Relaxed structures from a DFT study of tricarbonyl(2,3-dimethylbutadiene)ruthenium adsorbed on Si(100)-(2×1), with one Cl on each dimer atom

They can include metastable forms and reference structures, such as a clean host or a free molecule. Learned potentials proposed many of the starting structures, and made any amorphous part.

A slab (C9Cl8H26O3RuSi56), relaxed in r2SCAN+rVV10 with the first 32 atoms held:
103
Lattice="10.8715 0 0 0 10.8715 0 0 0 32" pbc="T T F"
H 0.805 0.805 5.004
H 6.24 0.804 5
H 1.913 1.913 5.004
H 7.35 1.914 5
H 3.523 3.523 5.004
H 8.958 3.522 5
H 4.63 4.63 5.004
H 10.068 4.632 5
H 0.804 6.24 5
H 6.241 6.241 5.004
H 7.348 7.348 5.004
H 1.914 7.35 5
H 3.522 8.958 5
H 8.959 8.959 5.004
H 4.632 10.068 5
H 10.066 10.066 5.004
Si 0 0 5.927
Si 5.436 0 5.927
Si 2.718 2.718 5.927
Si 8.154 2.718 5.927
Si 0 5.436 5.927
Si 5.436 5.436 5.927
Si 2.718 8.154 5.927
Si 8.154 8.154 5.927
Si 4.077 1.359 7.286
Si 9.513 1.359 7.286
Si 1.359 4.077 7.286
Si 6.795 4.077 7.286
Si 4.077 6.795 7.286
Si 9.513 6.795 7.286
Si 1.359 9.513 7.286
Si 6.795 9.513 7.286
Si 8.132 0.023 8.642
Si 5.457 2.696 8.643
Si 10.851 2.739 8.643
Si 8.177 5.413 8.642
Si 2.696 5.458 8.642
Si 0.022 8.133 8.643
Si 5.413 8.177 8.642
Si 2.739 10.851 8.644
Si 1.359 1.36 9.926
Si 4.075 4.076 9.922
Si 6.795 6.795 9.918
Si 9.515 9.516 9.922
Si 6.795 1.359 10.077
Si 9.514 4.076 10.077
Si 1.36 6.795 10.077
Si 4.077 9.514 10.076
Si 0 0.002 11.249
Si 2.717 2.719 11.249
Si 5.435 5.436 11.239
Si 8.154 8.155 11.238
Si 5.434 0.002 11.474
Si 8.156 2.717 11.474
Si 0.002 5.435 11.473
Si 2.718 8.156 11.474
Si 9.577 1.294 12.732
Si 4.011 1.425 12.729
Si 1.425 4.014 12.732
Si 6.728 4.142 12.717
Si 4.141 6.727 12.72
Si 9.449 6.863 12.716
Si 6.863 9.449 12.719
Si 1.294 9.579 12.729
Si 2.212 0.507 13.943
Si 0.501 2.219 13.946
Si 4.935 3.224 13.937
Si 3.226 4.934 13.942
Si 7.653 5.939 13.925
Si 5.94 7.651 13.924
Si 10.367 8.655 13.936
Si 8.657 10.364 13.941
Cl 2.706 0.014 15.88
Cl 0.005 2.717 15.881
Cl 5.449 2.738 15.87
Cl 2.743 5.426 15.879
Cl 8.171 5.425 15.855
Cl 10.852 8.141 15.869
Cl 5.422 8.171 15.852
Cl 8.163 10.849 15.877
H 6.087 6.015 17.777
H 7.587 7.509 17.781
O 7.934 2.442 18.074
O 0.285 5.678 18.084
C 8.28 3.338 18.702
H 5.377 4.665 18.669
C 10.26 5.328 18.709
H 8.921 8.229 18.69
C 5.74 5.69 18.755
C 7.898 7.857 18.764
H 4.884 6.316 19.03
H 7.262 8.706 19.035
Ru 8.787 4.811 19.809
C 6.792 5.79 19.818
C 7.798 6.8 19.822
H 6.197 3.972 20.797
H 9.61 7.402 20.811
C 6.864 4.823 20.88
C 8.762 6.73 20.888
C 9.754 3.844 21.143
H 7.037 5.147 21.899
H 8.435 6.551 21.905
O 10.305 3.293 21.982

A slab (C9Cl8H26O3RuSi56), relaxed in r2SCAN+rVV10 with the first 32 atoms held:
103
Lattice="10.8715 0 0 0 10.8715 0 0 0 32" pbc="T T F"
H 0.805 0.805 5.004
H 6.24 0.804 5
H 1.913 1.913 5.004
H 7.35 1.914 5
H 3.523 3.523 5.004
H 8.958 3.522 5
H 4.63 4.63 5.004
H 10.068 4.632 5
H 0.804 6.24 5
H 6.241 6.241 5.004
H 7.348 7.348 5.004
H 1.914 7.35 5
H 3.522 8.958 5
H 8.959 8.959 5.004
H 4.632 10.068 5
H 10.066 10.066 5.004
Si 0 0 5.927
Si 5.436 0 5.927
Si 2.718 2.718 5.927
Si 8.154 2.718 5.927
Si 0 5.436 5.927
Si 5.436 5.436 5.927
Si 2.718 8.154 5.927
Si 8.154 8.154 5.927
Si 4.077 1.359 7.286
Si 9.513 1.359 7.286
Si 1.359 4.077 7.286
Si 6.795 4.077 7.286
Si 4.077 6.795 7.286
Si 9.513 6.795 7.286
Si 1.359 9.513 7.286
Si 6.795 9.513 7.286
Si 8.133 0.021 8.644
Si 5.458 2.696 8.642
Si 10.85 2.74 8.643
Si 8.176 5.414 8.643
Si 2.695 5.459 8.642
Si 0.021 8.133 8.643
Si 5.415 8.176 8.643
Si 2.74 10.85 8.643
Si 1.357 1.357 9.922
Si 4.077 4.077 9.918
Si 6.798 6.797 9.921
Si 9.513 9.513 9.926
Si 6.795 1.359 10.077
Si 9.513 4.077 10.077
Si 1.358 6.796 10.077
Si 4.077 9.513 10.077
Si 0.001 -0.001 11.249
Si 2.718 2.717 11.238
Si 5.437 5.437 11.238
Si 8.155 8.153 11.25
Si 5.437 -0.001 11.474
Si 8.155 2.717 11.474
Si 10.87 5.438 11.474
Si 2.716 8.156 11.474
Si 9.578 1.293 12.729
Si 4.008 1.424 12.719
Si 1.424 4.01 12.716
Si 6.731 4.146 12.719
Si 4.144 6.73 12.717
Si 9.447 6.859 12.733
Si 6.861 9.448 12.73
Si 1.295 9.579 12.733
Si 2.215 0.509 13.943
Si 0.504 2.218 13.937
Si 4.933 3.222 13.923
Si 3.22 4.934 13.925
Si 7.645 5.939 13.943
Si 5.936 7.65 13.937
Si 10.372 8.654 13.948
Si 8.66 10.366 13.944
Cl 5.458 2.698 15.848
Cl 2.709 0.028 15.88
Cl 0.015 2.736 15.868
Cl 8.125 5.446 15.881
Cl 2.701 5.454 15.853
Cl 5.42 8.136 15.869
Cl 10.87 8.156 15.883
Cl 8.166 10.86 15.882
H 3.313 3.361 17.752
H 4.804 4.862 17.752
O 10.602 5.209 18.087
O 2.952 8.43 18.088
H 1.98 2.632 18.655
C 3.002 3.006 18.733
C 5.157 5.171 18.733
C 0.633 5.546 18.71
H 5.527 6.195 18.659
C 2.613 7.528 18.711
H 3.639 2.155 18.997
H 6.01 4.536 18.995
C 3.102 4.054 19.799
C 4.109 5.065 19.799
Ru 2.115 6.045 19.806
H 1.293 3.447 20.789
H 4.711 6.874 20.792
C 2.143 4.116 20.868
C 4.044 6.023 20.87
C 1.159 6.999 21.159
H 2.473 4.288 21.885
H 3.871 5.691 21.886
O 0.616 7.541 22.008

A slab (C9Cl8H26O3RuSi56), relaxed in r2SCAN+rVV10 with the first 32 atoms held:
103
Lattice="10.8715 0 0 0 10.8715 0 0 0 32" pbc="T T F"
H 0.805 0.805 5.004
H 6.24 0.804 5
H 1.913 1.913 5.004
H 7.35 1.914 5
H 3.523 3.523 5.004
H 8.958 3.522 5
H 4.63 4.63 5.004
H 10.068 4.632 5
H 0.804 6.24 5
H 6.241 6.241 5.004
H 7.348 7.348 5.004
H 1.914 7.35 5
H 3.522 8.958 5
H 8.959 8.959 5.004
H 4.632 10.068 5
H 10.066 10.066 5.004
Si 0 0 5.927
Si 5.436 0 5.927
Si 2.718 2.718 5.927
Si 8.154 2.718 5.927
Si 0 5.436 5.927
Si 5.436 5.436 5.927
Si 2.718 8.154 5.927
Si 8.154 8.154 5.927
Si 4.077 1.359 7.286
Si 9.513 1.359 7.286
Si 1.359 4.077 7.286
Si 6.795 4.077 7.286
Si 4.077 6.795 7.286
Si 9.513 6.795 7.286
Si 1.359 9.513 7.286
Si 6.795 9.513 7.286
Si 8.131 0.023 8.643
Si 5.457 2.697 8.643
Si 10.849 2.74 8.643
Si 8.176 5.415 8.642
Si 2.696 5.458 8.643
Si 0.021 8.133 8.642
Si 5.414 8.176 8.643
Si 2.74 10.851 8.643
Si 1.359 1.36 9.922
Si 4.078 4.079 9.923
Si 6.796 6.796 9.922
Si 9.511 9.512 9.922
Si 6.792 1.359 10.078
Si 9.511 4.078 10.077
Si 1.359 6.797 10.077
Si 4.077 9.514 10.077
Si 2.717 2.72 11.244
Si 5.44 5.436 11.244
Si 8.151 8.155 11.246
Si 0.001 10.869 11.242
Si 5.434 0 11.477
Si 8.15 2.72 11.473
Si 10.869 5.44 11.472
Si 2.718 8.157 11.474
Si 9.573 1.29 12.716
Si 4.009 1.426 12.726
Si 1.421 4.017 12.722
Si 6.731 4.144 12.731
Si 4.147 6.733 12.719
Si 9.445 6.862 12.726
Si 6.857 9.446 12.73
Si 1.294 9.581 12.729
Si 2.209 0.512 13.941
Si 0.495 2.217 13.921
Si 4.93 3.222 13.939
Si 3.224 4.937 13.926
Si 7.653 5.94 13.947
Si 5.937 7.648 13.947
Si 10.369 8.657 13.939
Si 8.657 10.367 13.939
Cl 2.686 0.04 15.884
Cl 5.411 2.732 15.878
Cl 10.835 2.712 15.852
Cl 8.162 5.448 15.879
Cl 2.752 5.463 15.864
Cl 5.425 8.144 15.879
Cl 0.005 8.16 15.871
Cl 8.159 10.866 15.874
H 0.594 4.947 17.659
H 2.06 3.416 17.77
O 2.571 8.466 18.056
O 5.634 5.168 18.277
H 10.728 6.314 18.504
C 0.192 5.283 18.614
C 2.821 7.563 18.72
H 3.296 2.655 18.776
C 2.285 3.061 18.774
H 10.177 4.676 18.833
C 4.713 5.529 18.857
H 1.601 2.235 18.995
C 1.169 5.163 19.744
C 2.143 4.124 19.822
Ru 3.187 6.083 19.867
H 0.561 7.005 20.671
C 1.195 6.135 20.804
H 3.863 3.476 20.936
C 3.031 4.171 20.951
C 4.093 7.022 21.264
H 1.289 5.814 21.834
H 2.641 4.369 21.941
O 4.603 7.558 22.137

A slab (C9Cl8H26O3RuSi56), relaxed in r2SCAN+rVV10 with the first 32 atoms held:
103
Lattice="10.8715 0 0 0 10.8715 0 0 0 32" pbc="T T F"
H 0.805 0.805 5.004
H 6.24 0.804 5
H 1.913 1.913 5.004
H 7.35 1.914 5
H 3.523 3.523 5.004
H 8.958 3.522 5
H 4.63 4.63 5.004
H 10.068 4.632 5
H 0.804 6.24 5
H 6.241 6.241 5.004
H 7.348 7.348 5.004
H 1.914 7.35 5
H 3.522 8.958 5
H 8.959 8.959 5.004
H 4.632 10.068 5
H 10.066 10.066 5.004
Si 0 0 5.927
Si 5.436 0 5.927
Si 2.718 2.718 5.927
Si 8.154 2.718 5.927
Si 0 5.436 5.927
Si 5.436 5.436 5.927
Si 2.718 8.154 5.927
Si 8.154 8.154 5.927
Si 4.077 1.359 7.286
Si 9.513 1.359 7.286
Si 1.359 4.077 7.286
Si 6.795 4.077 7.286
Si 4.077 6.795 7.286
Si 9.513 6.795 7.286
Si 1.359 9.513 7.286
Si 6.795 9.513 7.286
Si 8.131 0.023 8.643
Si 5.458 2.696 8.643
Si 10.85 2.74 8.642
Si 8.176 5.415 8.642
Si 2.697 5.457 8.644
Si 0.022 8.132 8.643
Si 5.414 8.175 8.642
Si 2.74 10.85 8.642
Si 1.36 1.36 9.921
Si 4.078 4.076 9.925
Si 6.794 6.794 9.921
Si 9.512 9.514 9.921
Si 6.794 1.36 10.079
Si 9.513 4.078 10.076
Si 1.36 6.795 10.077
Si 4.076 9.513 10.076
Si 0 0.002 11.242
Si 2.719 2.715 11.247
Si 5.439 5.435 11.247
Si 8.152 8.154 11.242
Si 5.433 0 11.474
Si 8.154 2.721 11.474
Si 0 5.436 11.473
Si 2.718 8.154 11.473
Si 9.58 1.298 12.722
Si 4.011 1.421 12.73
Si 1.423 4.009 12.724
Si 6.734 4.144 12.731
Si 4.145 6.731 12.725
Si 9.444 6.86 12.721
Si 6.856 9.446 12.723
Si 1.294 9.581 12.721
Si 2.213 0.499 13.945
Si 0.503 2.215 13.943
Si 4.936 3.217 13.939
Si 3.228 4.926 13.926
Si 7.655 5.941 13.946
Si 5.939 7.65 13.943
Si 10.36 8.666 13.922
Si 8.651 10.375 13.929
Cl 5.413 2.74 15.884
Cl 10.869 2.725 15.871
Cl 2.76 5.393 15.879
Cl 8.174 5.45 15.875
Cl 5.429 8.155 15.872
Cl 10.838 8.189 15.87
Cl 2.705 10.851 15.873
Cl 8.157 10.868 15.867
H 0.633 6.012 17.642
H 2.143 7.516 17.647
O 2.493 2.477 18.23
O 5.67 5.645 18.236
H 10.729 4.733 18.581
C 0.227 5.758 18.619
C 2.393 7.919 18.627
H 3.42 8.287 18.595
C 2.776 3.405 18.841
C 4.74 5.365 18.846
H 10.236 6.409 18.799
H 1.744 8.783 18.807
C 1.217 5.918 19.733
C 2.227 6.926 19.737
Ru 3.203 4.938 19.898
H 0.555 4.16 20.779
H 3.98 7.581 20.795
C 1.219 5.014 20.852
C 3.124 6.918 20.86
C 4.083 4.053 21.345
H 1.335 5.396 21.859
H 2.738 6.797 21.865
O 4.578 3.554 22.248
